Relaxed structures: Fm-3m BaO(100) on R-3 La4Ti3O12(10-14)

4 cells of BaO(100) on 1 of La4Ti3O12(10-14), with [001] along [1-210]; the film is strained by +0.6% and −2.1% in the plane and +0.8% along its normal. The learned potential PET-MAD placed the film on the substrate, for up to three pairs of terminations. DFT then relaxed up to 6 Å on each side of the interface, with the rest of the substrate held and the rest of the film rigid, and the same atoms of each slab alone.

The interface (28 Ba, 20 La, 88 O and 15 Ti atoms), relaxed in r2SCAN+rVV10:
151
Lattice="5.5496 0 0 0 10.8004 0 0 0 51.84" pbc="T T F"
O 5.124 5.248 6.809
La 5.199 3.057 7.304
O 4.414 0.734 7.837
Ti 5.392 6.598 7.995
O 5.278 8.518 7.956
O 1.58 10.659 8.13
La 2.609 8.466 8.661
O 1.194 3.181 8.836
Ti 5.471 10.429 8.835
O 1.391 6.423 8.866
O 4.096 3.354 9.252
O 4.173 6.457 9.302
La 2.748 1.23 9.688
O 0.038 1.12 10.136
O 3.855 9.797 10.07
Ti 0.077 3.112 10.412
O 1.105 9.56 10.518
La 2.774 5.04 10.645
O 0.352 4.849 11.043
O 2.547 7.534 11.029
La 0.008 7.34 11.231
O 1.744 2.701 11.419
Ti 2.744 9.196 11.759
O 4.412 2.777 11.921
O 2.99 0.451 12.219
La 5.545 0.202 12.356
O 4.01 6.045 12.728
O 4.377 8.87 12.681
Ti 2.775 2.246 12.96
O 1.173 6.421 13.239
O 1.539 9.247 13.191
La 0 4.16 13.539
O 2.454 4.064 13.607
O 1.229 1.687 14.021
Ti 2.775 6.063 14.127
O 4.001 2.016 14.467
La 0 7.913 14.753
O 5.183 10.452 14.827
O 3.141 7.691 14.961
La 2.775 10.23 15.035
O 4.324 5.327 15.321
Ti 0 1.28 15.661
O 1.546 5.656 15.767
La 2.775 3.184 16.249
O 0.32 3.279 16.181
O 1.602 0.922 16.549
O 1.236 8.897 16.597
Ti 0 5.097 16.828
O 4.314 1.298 17.06
O 3.948 9.273 17.107
La 2.775 7.011 17.408
O 5.229 6.916 17.476
O 4.004 4.538 17.89
Ti 0 8.914 17.995
O 1.226 4.868 18.336
La 2.775 10.764 18.622
O 2.409 2.503 18.695
O 0.366 10.543 18.83
La 0 2.282 18.904
O 1.549 8.179 19.189
Ti 2.775 4.132 19.53
O 4.321 8.508 19.636
O 3.095 6.13 20.049
La 0 6.035 20.117
O 4.377 3.773 20.418
O 4.01 0.948 20.465
Ti 2.775 7.949 20.697
O 1.525 4.149 20.923
O 1.211 1.336 21
La 5.548 9.904 21.264
O 2.467 9.781 21.407
O 1.188 7.403 21.725
Ti 2.815 1.056 21.898
O 4.019 7.715 22.124
La 0.11 2.91 22.461
O 3.186 2.642 22.835
O 5.183 5.277 22.774
O 4.212 0.274 23.195
Ti 5.521 7.035 23.214
O 1.493 0.632 23.521
La 2.836 5.126 23.654
O 0.245 9.037 23.678
La 2.792 8.996 23.842
O 1.476 6.927 24.36
O 4.193 7.037 24.625
Ti 0.028 10.76 24.608
O 1.263 3.56 24.718
La 2.832 1.61 25.271
O 5.247 1.608 25.503
O 3.804 3.994 25.582
O 4.165 9.882 25.71
O 1.357 10.096 25.871
Ti 0.009 3.932 26.07
La 0.12 7.992 26.099
O 0.525 5.586 26.518
Ba 0.036 0.794 27.933
O 0.038 3.406 27.893
O 2.772 1.314 27.988
Ba 2.731 4.023 28.084
Ba 2.83 9.158 28.156
O 0.05 8.762 28.456
O 2.959 6.615 28.69
Ba 5.495 6.236 28.883
Ba 2.804 1.113 30.89
O 2.847 3.82 31.003
O 0.036 1.05 31.127
Ba 0.032 9.232 31.142
O 2.822 9.298 31.06
Ba 0.022 3.635 31.223
Ba 2.785 6.532 31.254
O 0.095 6.354 31.396
Ba 0.032 1.069 33.944
O 2.807 1.069 33.944
O 0.032 3.769 33.944
Ba 2.807 3.769 33.944
Ba 0.032 6.469 33.944
O 2.807 6.469 33.944
O 0.032 9.169 33.944
Ba 2.807 9.169 33.944
O 0.032 1.069 36.723
Ba 2.807 1.069 36.723
Ba 0.032 3.769 36.723
O 2.807 3.769 36.723
O 0.032 6.469 36.723
Ba 2.807 6.469 36.723
Ba 0.032 9.169 36.723
O 2.807 9.169 36.723
Ba 0.032 1.069 39.503
O 2.807 1.069 39.503
O 0.032 3.769 39.503
Ba 2.807 3.769 39.503
Ba 0.032 6.469 39.503
O 2.807 6.469 39.503
O 0.032 9.169 39.503
Ba 2.807 9.169 39.503
Ba 2.811 1.071 42.296
Ba 0.036 3.771 42.296
Ba 2.811 6.471 42.296
Ba 0.036 9.171 42.296
O 0.02 1.069 42.356
O 2.795 3.769 42.356
O 0.02 6.47 42.356
O 2.795 9.17 42.356
O 2.803 1.057 44.899
O 0.029 3.757 44.899
O 2.803 6.458 44.899
O 0.029 9.158 44.899
Ba 0.032 1.066 45.046
Ba 2.806 3.766 45.046
Ba 0.032 6.466 45.046
Ba 2.806 9.166 45.046

The strained slab of Fm-3m BaO(100) alone (28 Ba and 28 O atoms), relaxed in r2SCAN+rVV10:
56
Lattice="5.5496 0 0 0 10.8004 0 0 0 30.24" pbc="T T F"
Ba 0.035 1.075 6.804
Ba 2.81 3.776 6.804
Ba 0.035 6.476 6.804
Ba 2.81 9.176 6.804
O 2.809 1.073 6.948
O 0.034 3.773 6.948
O 2.809 6.473 6.948
O 0.034 9.173 6.948
O 0.034 1.076 9.465
O 2.809 3.776 9.465
O 0.034 6.476 9.465
O 2.809 9.176 9.465
Ba 2.811 1.076 9.55
Ba 0.036 3.776 9.55
Ba 2.811 6.476 9.55
Ba 0.036 9.176 9.55
Ba 0.038 1.077 12.34
O 2.813 1.077 12.34
O 0.038 3.777 12.34
Ba 2.813 3.777 12.34
Ba 0.038 6.478 12.34
O 2.813 6.478 12.34
O 0.038 9.178 12.34
Ba 2.813 9.178 12.34
O 0.038 1.077 15.12
Ba 2.813 1.077 15.12
Ba 0.038 3.777 15.12
O 2.813 3.777 15.12
O 0.038 6.478 15.12
Ba 2.813 6.478 15.12
Ba 0.038 9.178 15.12
O 2.813 9.178 15.12
Ba 0.038 1.077 17.899
O 2.813 1.077 17.899
O 0.038 3.777 17.899
Ba 2.813 3.777 17.899
Ba 0.038 6.478 17.899
O 2.813 6.478 17.899
O 0.038 9.178 17.899
Ba 2.813 9.178 17.899
Ba 2.816 1.079 20.692
Ba 0.041 3.779 20.692
Ba 2.816 6.479 20.692
Ba 0.041 9.18 20.692
O 0.025 1.078 20.753
O 2.8 3.778 20.753
O 0.025 6.478 20.753
O 2.8 9.178 20.753
O 2.809 1.066 23.295
O 0.034 3.766 23.295
O 2.809 6.466 23.295
O 0.034 9.166 23.295
Ba 0.037 1.074 23.443
Ba 2.812 3.775 23.443
Ba 0.037 6.474 23.443
Ba 2.812 9.175 23.443

The interface (28 Ba, 20 La, 88 O and 15 Ti atoms), relaxed in r2SCAN+rVV10:
151
Lattice="5.5496 0 0 0 10.8004 0 0 0 53.76" pbc="T T F"
O 0.248 5.388 7.429
O 3.5 6.895 7.709
La 2.282 4.884 8.099
Ti 5.168 6.651 8.582
O 5.436 8.558 8.98
O 1.618 10.687 8.997
La 2.636 8.349 9.315
O 1.369 6.355 9.593
O 1.364 3.321 9.657
Ti 0.116 10.243 9.923
O 3.977 3.527 10.003
O 4.219 6.295 10.124
La 2.8 1.381 10.492
O 5.262 1.198 10.568
O 3.785 9.83 10.797
Ti 0.017 3.215 10.858
O 1.006 9.719 11.4
La 2.8 4.988 11.638
O 2.484 7.593 11.743
O 0.377 4.798 11.85
La 0.034 7.266 11.898
O 1.51 2.439 12.219
Ti 2.813 9.216 12.534
O 4.235 2.857 12.601
O 3.073 0.432 13.042
La 5.547 0.335 13.151
O 4.377 8.87 13.416
O 4.01 6.045 13.463
Ti 2.775 2.246 13.695
O 1.539 9.247 13.926
O 1.173 6.421 13.974
O 2.454 4.064 14.342
La 0 4.16 14.274
O 1.229 1.687 14.756
Ti 2.775 6.063 14.862
O 4.001 2.016 15.203
La 0 7.913 15.488
O 5.183 10.452 15.562
O 3.141 7.691 15.697
La 2.775 10.23 15.77
O 4.324 5.327 16.056
Ti 0 1.28 16.397
O 1.546 5.656 16.502
O 0.32 3.279 16.916
La 2.775 3.184 16.984
O 1.602 0.922 17.285
O 1.236 8.897 17.332
Ti 0 5.097 17.564
O 4.314 1.298 17.795
O 3.948 9.273 17.843
La 2.775 7.011 18.143
O 5.229 6.916 18.211
O 4.004 4.538 18.625
Ti 0 8.914 18.731
O 1.226 4.868 19.071
O 2.409 2.503 19.431
La 2.775 10.764 19.357
La 0 2.282 19.639
O 0.366 10.543 19.565
O 1.549 8.179 19.924
Ti 2.775 4.132 20.265
O 4.321 8.508 20.371
O 3.095 6.13 20.785
La 0 6.035 20.853
O 4.01 0.948 21.201
O 4.377 3.773 21.153
Ti 2.775 7.949 21.432
O 1.528 4.17 21.646
O 1.15 1.317 21.744
La 5.544 9.867 21.995
O 2.486 9.757 22.093
O 1.316 7.325 22.526
Ti 2.728 0.994 22.605
O 4.058 7.741 22.889
La 5.502 2.905 23.253
O 5.158 5.369 23.332
O 3.061 2.614 23.366
La 2.743 5.196 23.459
O 4.505 0.477 23.813
O 1.726 0.376 24.308
Ti 5.538 6.988 24.26
La 2.764 8.827 24.599
O 0.306 8.994 24.556
O 1.372 3.815 25.015
O 1.603 6.66 25.1
Ti 5.434 10.719 25.271
O 4.198 6.98 25.449
O 4.258 3.617 25.607
La 2.868 1.776 25.872
O 3.927 10.222 26.211
O 0.249 1.437 26.364
Ti 0.377 3.606 26.549
La 3.09 5.462 26.944
O 0.026 5.169 27.305
O 2.045 3.249 27.466
O 3.007 6.078 29.085
Ba 0.218 0.719 29.314
Ba 3.058 8.893 29.48
O 2.951 0.643 29.749
Ba 0.242 6.076 29.696
O 0.207 8.78 29.765
Ba 2.945 3.229 29.891
O 5.511 3.23 29.935
O 3.009 8.698 32.228
Ba 0.237 8.806 32.345
Ba 2.998 0.592 32.426
O 0.224 6.04 32.422
O 0.223 0.629 32.499
Ba 0.198 3.285 32.495
O 2.932 3.404 32.534
Ba 3.004 6.069 32.536
Ba 0.214 0.638 35.233
O 2.989 0.638 35.233
O 0.214 3.338 35.233
Ba 2.989 3.338 35.233
Ba 0.214 6.038 35.233
O 2.989 6.038 35.233
O 0.214 8.738 35.233
Ba 2.989 8.738 35.233
O 0.214 0.638 38.013
Ba 2.989 0.638 38.013
Ba 0.214 3.338 38.013
O 2.989 3.338 38.013
O 0.214 6.038 38.013
Ba 2.989 6.038 38.013
Ba 0.214 8.738 38.013
O 2.989 8.738 38.013
Ba 0.214 0.638 40.792
O 2.989 0.638 40.792
O 0.214 3.338 40.792
Ba 2.989 3.338 40.792
Ba 0.214 6.038 40.792
O 2.989 6.038 40.792
O 0.214 8.738 40.792
Ba 2.989 8.738 40.792
O 0.202 0.638 43.646
Ba 2.993 0.639 43.585
Ba 0.218 3.339 43.585
O 2.977 3.338 43.646
O 0.202 6.038 43.646
Ba 2.993 6.04 43.585
Ba 0.218 8.74 43.585
O 2.977 8.738 43.646
O 2.985 0.626 46.188
O 0.21 3.326 46.188
O 2.985 6.026 46.188
O 0.21 8.726 46.188
Ba 0.214 0.635 46.336
Ba 2.988 3.335 46.336
Ba 0.214 6.035 46.336
Ba 2.988 8.735 46.336
